Relaxed structures: I4/mmm VNi3(101) on P63/mmc RhTe(10-11)

8 cells of VNi3(101) on 4 of RhTe(10-11), with [10-1] along [1-210]; the film is strained by +1.2% and −4.3% in the plane and +2.3% along its normal. The learned potential PET-MAD placed the film on the substrate, for up to three pairs of terminations. DFT then relaxed up to 6 Å on each side of the interface, with the rest of the substrate held and the rest of the film rigid, and the same atoms of each slab alone.

The strained slab of I4/mmm VNi3(101) alone (96 Ni and 32 V atoms), relaxed in r2SCAN+rVV10:
128
Lattice="-8.0115 0 0 0 -13.3339 0 0 0 25.6" pbc="T T F"
Ni -4.735 -13.198 6.882
Ni -0.729 -11.531 6.882
Ni -4.736 -9.866 6.882
Ni -0.729 -8.197 6.882
Ni -4.736 -6.531 6.882
Ni -0.729 -4.866 6.882
Ni -4.735 -3.197 6.882
Ni -0.73 -1.53 6.882
Ni -2.373 -13.197 7.677
Ni -6.379 -11.532 7.677
Ni -2.374 -9.864 7.677
Ni -6.379 -8.198 7.677
Ni -2.374 -6.531 7.677
Ni -6.379 -4.863 7.677
Ni -2.373 -3.198 7.677
Ni -6.38 -1.53 7.677
V -7.952 -13.197 8.349
V -3.947 -11.531 8.349
V -7.953 -9.864 8.348
V -3.947 -8.198 8.348
V -7.952 -6.531 8.349
V -3.947 -4.864 8.348
V -7.953 -3.197 8.348
V -3.946 -1.53 8.348
Ni -5.545 -13.198 9.229
Ni -1.539 -11.531 9.229
Ni -5.545 -9.864 9.229
Ni -1.539 -8.197 9.229
Ni -5.545 -6.531 9.228
Ni -1.539 -4.864 9.228
Ni -5.544 -3.197 9.228
Ni -1.539 -1.531 9.228
Ni -3.154 -13.198 10.022
Ni -7.16 -11.531 10.022
Ni -3.155 -9.864 10.021
Ni -7.16 -8.198 10.021
Ni -3.154 -6.531 10.021
Ni -7.16 -4.863 10.021
Ni -3.154 -3.197 10.021
Ni -7.16 -1.531 10.021
Ni -0.768 -13.198 10.813
Ni -4.774 -11.531 10.813
Ni -0.768 -9.864 10.813
Ni -4.774 -8.197 10.813
Ni -0.768 -6.531 10.813
Ni -4.774 -4.864 10.813
Ni -0.768 -3.197 10.813
Ni -4.774 -1.531 10.813
V -6.371 -13.198 11.588
V -2.365 -11.531 11.588
V -6.37 -9.864 11.588
V -2.365 -8.197 11.588
V -6.371 -6.531 11.587
V -2.365 -4.864 11.588
V -6.37 -3.197 11.588
V -2.365 -1.531 11.588
Ni -3.965 -13.198 12.398
Ni -7.971 -11.531 12.398
Ni -3.965 -9.864 12.398
Ni -7.971 -8.198 12.398
Ni -3.965 -6.531 12.398
Ni -7.971 -4.864 12.398
Ni -3.965 -3.197 12.398
Ni -7.971 -1.531 12.398
Ni -1.586 -13.197 13.206
Ni -5.591 -11.53 13.206
Ni -1.586 -9.864 13.206
Ni -5.591 -8.197 13.206
Ni -1.586 -6.53 13.206
Ni -5.591 -4.864 13.206
Ni -1.586 -3.197 13.206
Ni -5.591 -1.53 13.206
Ni -7.213 -13.198 13.993
Ni -3.208 -11.531 13.993
Ni -7.213 -9.864 13.993
Ni -3.208 -8.198 13.993
Ni -7.213 -6.531 13.993
Ni -3.208 -4.864 13.993
Ni -7.213 -3.198 13.993
Ni -3.208 -1.531 13.993
V -4.812 -13.198 14.768
V -0.807 -11.531 14.768
V -4.812 -9.864 14.768
V -0.807 -8.197 14.768
V -4.812 -6.531 14.768
V -0.807 -4.864 14.768
V -4.812 -3.197 14.768
V -0.807 -1.531 14.768
Ni -2.404 -13.198 15.577
Ni -6.41 -11.531 15.577
Ni -2.404 -9.865 15.577
Ni -6.41 -8.198 15.577
Ni -2.404 -6.531 15.577
Ni -6.41 -4.864 15.577
Ni -2.404 -3.198 15.577
Ni -6.41 -1.531 15.577
Ni -0.007 -13.197 16.381
Ni -4.013 -11.53 16.381
Ni -0.007 -9.864 16.381
Ni -4.013 -8.197 16.381
Ni -0.007 -6.53 16.381
Ni -4.013 -4.863 16.381
Ni -0.007 -3.197 16.381
Ni -4.013 -1.53 16.381
Ni -5.649 -13.198 17.198
Ni -1.643 -11.531 17.198
Ni -5.649 -9.864 17.198
Ni -1.643 -8.198 17.198
Ni -5.649 -6.531 17.198
Ni -1.643 -4.864 17.198
Ni -5.649 -3.198 17.198
Ni -1.643 -1.531 17.198
V -3.229 -13.198 17.943
V -7.235 -11.531 17.943
V -3.229 -9.864 17.943
V -7.235 -8.197 17.943
V -3.229 -6.531 17.943
V -7.235 -4.864 17.943
V -3.229 -3.197 17.943
V -7.235 -1.531 17.943
Ni -0.766 -13.199 18.683
Ni -4.771 -11.532 18.683
Ni -0.766 -9.866 18.683
Ni -4.771 -8.199 18.683
Ni -0.766 -6.532 18.683
Ni -4.771 -4.865 18.683
Ni -0.766 -3.199 18.683
Ni -4.771 -1.532 18.683
